Relaxed structures: Fm-3m Au(111) on P63/mmc Lu(0001)

13 cells of Au(111) on 9 of Lu(0001), with [4-1-3] along [11-20]; the film is strained by +0.2% and +0.2% in the plane and −0.2% along its normal. The learned potential PET-MAD placed the film on the substrate, for up to three pairs of terminations. DFT then relaxed up to 6 Å on each side of the interface, with the rest of the substrate held and the rest of the film rigid, and the same atoms of each slab alone.

The interface (Au65Lu45), relaxed in r2SCAN+rVV10:
110
Lattice="10.4995 0 0 -5.2497 9.0928 0 0 0 35.84" pbc="T T F"
Lu 1.747 1 6.537
Lu 5.247 1 6.537
Lu 8.747 1 6.537
Lu -0.003 4.031 6.537
Lu 3.497 4.031 6.537
Lu 6.997 4.031 6.537
Lu -1.753 7.061 6.537
Lu 1.747 7.061 6.537
Lu 5.247 7.061 6.537
Lu -0.003 2.021 9.163
Lu 3.497 2.021 9.163
Lu 6.997 2.021 9.163
Lu -1.752 5.052 9.163
Lu 1.747 5.052 9.163
Lu 5.247 5.052 9.163
Lu -3.502 8.083 9.163
Lu -0.003 8.083 9.163
Lu 3.497 8.083 9.163
Lu 1.75 1.01 11.876
Lu 5.25 1.01 11.876
Lu 8.75 1.01 11.876
Lu 0 4.041 11.876
Lu 3.5 4.041 11.876
Lu 7 4.041 11.876
Lu -1.75 7.072 11.876
Lu 1.75 7.072 11.876
Lu 5.25 7.072 11.876
Lu 3.484 2.006 14.542
Lu -1.758 5.042 14.545
Lu 5.259 5.068 14.543
Lu 0.005 8.1 14.545
Lu -0.006 2.028 14.629
Lu 6.988 2.034 14.618
Lu 1.722 5.072 14.55
Lu -3.528 8.097 14.555
Lu 3.486 8.087 14.625
Lu 3.498 4.034 17.191
Lu -1.754 7.068 17.22
Lu 1.806 0.992 17.433
Lu 5.192 1.017 17.405
Lu 0.04 4.075 17.419
Lu 6.982 4.086 17.43
Lu 1.701 7.013 17.436
Lu 5.264 7 17.417
Lu 8.752 0.996 17.471
Au 3.52 2.359 19.487
Au 2.035 4.845 19.497
Au 4.931 4.892 19.492
Au -3.176 6.192 19.525
Au -0.3 6.247 19.53
Au -1.78 8.72 19.525
Au 0.723 2.383 19.633
Au 6.307 2.444 19.629
Au -1.715 3.777 19.575
Au 3.46 7.26 19.629
Au -4.61 8.661 19.58
Au 1.061 8.731 19.567
Au 8.746 1.005 20.17
Au 4.309 0.771 22.071
Au 2.337 2.893 22.084
Au 5.114 3.592 22.079
Au 0.295 5.017 22.08
Au 3.122 5.655 22.082
Au 5.97 6.359 22.081
Au -1.728 7.09 22.062
Au 1.544 0.107 22.172
Au -0.466 2.286 22.244
Au 7.937 4.316 22.183
Au 1.102 7.744 22.175
Au 3.996 8.384 22.243
Au 7.046 1.488 22.255
Au -0.115 0.542 24.523
Au 2.712 1.242 24.523
Au 5.539 1.941 24.523
Au 8.366 2.64 24.523
Au 0.693 3.34 24.523
Au 3.52 4.039 24.523
Au 6.346 4.739 24.523
Au -1.326 5.438 24.523
Au 1.501 6.138 24.523
Au 4.327 6.837 24.523
Au -3.345 7.537 24.523
Au -0.519 8.236 24.523
Au 2.308 8.935 24.523
Au 5.948 0.307 26.889
Au 8.774 1.006 26.889
Au 1.102 1.706 26.889
Au 3.929 2.405 26.889
Au 6.755 3.105 26.889
Au -0.917 3.804 26.889
Au 1.909 4.504 26.889
Au 4.736 5.203 26.889
Au -2.937 5.903 26.889
Au -0.11 6.602 26.889
Au 2.717 7.302 26.889
Au 5.544 8.001 26.889
Au -2.129 8.7 26.889
Au 1.506 0.075 29.31
Au 4.333 0.775 29.31
Au 7.16 1.474 29.31
Au -0.513 2.174 29.31
Au 2.314 2.873 29.31
Au 5.141 3.573 29.31
Au 7.967 4.272 29.31
Au 0.295 4.972 29.31
Au 3.121 5.671 29.31
Au 5.948 6.37 29.31
Au -1.724 7.07 29.31
Au 1.102 7.769 29.31
Au 3.929 8.469 29.31

The strained slab of Fm-3m Au(111) alone (Au65), relaxed in r2SCAN+rVV10:
65
Lattice="10.4995 0 0 -5.2497 9.0928 0 0 0 23.04" pbc="T T F"
Au 5.931 0.333 6.787
Au 8.758 1.032 6.787
Au 1.086 1.732 6.787
Au 3.913 2.431 6.786
Au 6.739 3.131 6.786
Au -0.933 3.83 6.787
Au 1.894 4.529 6.786
Au 4.72 5.229 6.787
Au -2.952 5.928 6.787
Au -0.125 6.628 6.786
Au 2.701 7.327 6.787
Au 5.528 8.027 6.787
Au -2.145 8.726 6.787
Au 1.484 0.092 9.181
Au 4.31 0.792 9.181
Au 7.137 1.491 9.18
Au -0.535 2.191 9.18
Au 2.292 2.891 9.18
Au 5.118 3.59 9.18
Au 7.945 4.289 9.18
Au 0.272 4.989 9.18
Au 3.099 5.688 9.18
Au 5.926 6.387 9.18
Au -1.746 7.087 9.18
Au 1.08 7.786 9.18
Au 3.907 8.486 9.181
Au -0.127 0.54 11.528
Au 2.7 1.239 11.528
Au 5.527 1.938 11.528
Au 8.353 2.638 11.528
Au 0.681 3.337 11.528
Au 3.507 4.037 11.528
Au 6.334 4.736 11.528
Au -1.339 5.436 11.528
Au 1.488 6.135 11.528
Au 4.315 6.835 11.528
Au -3.358 7.534 11.528
Au -0.531 8.233 11.528
Au 2.296 8.933 11.528
Au 5.935 0.305 13.893
Au 8.762 1.004 13.893
Au 1.089 1.704 13.893
Au 3.916 2.403 13.893
Au 6.743 3.102 13.893
Au -0.93 3.802 13.893
Au 1.897 4.501 13.893
Au 4.724 5.201 13.893
Au -2.949 5.9 13.893
Au -0.122 6.6 13.893
Au 2.705 7.299 13.893
Au 5.532 7.998 13.893
Au -2.141 8.698 13.893
Au 1.494 0.073 16.314
Au 4.321 0.772 16.314
Au 7.147 1.472 16.314
Au -0.525 2.171 16.314
Au 2.302 2.871 16.314
Au 5.128 3.57 16.314
Au 7.955 4.27 16.314
Au 0.282 4.969 16.314
Au 3.109 5.668 16.314
Au 5.936 6.368 16.314
Au -1.737 7.067 16.314
Au 1.09 7.767 16.314
Au 3.917 8.466 16.314
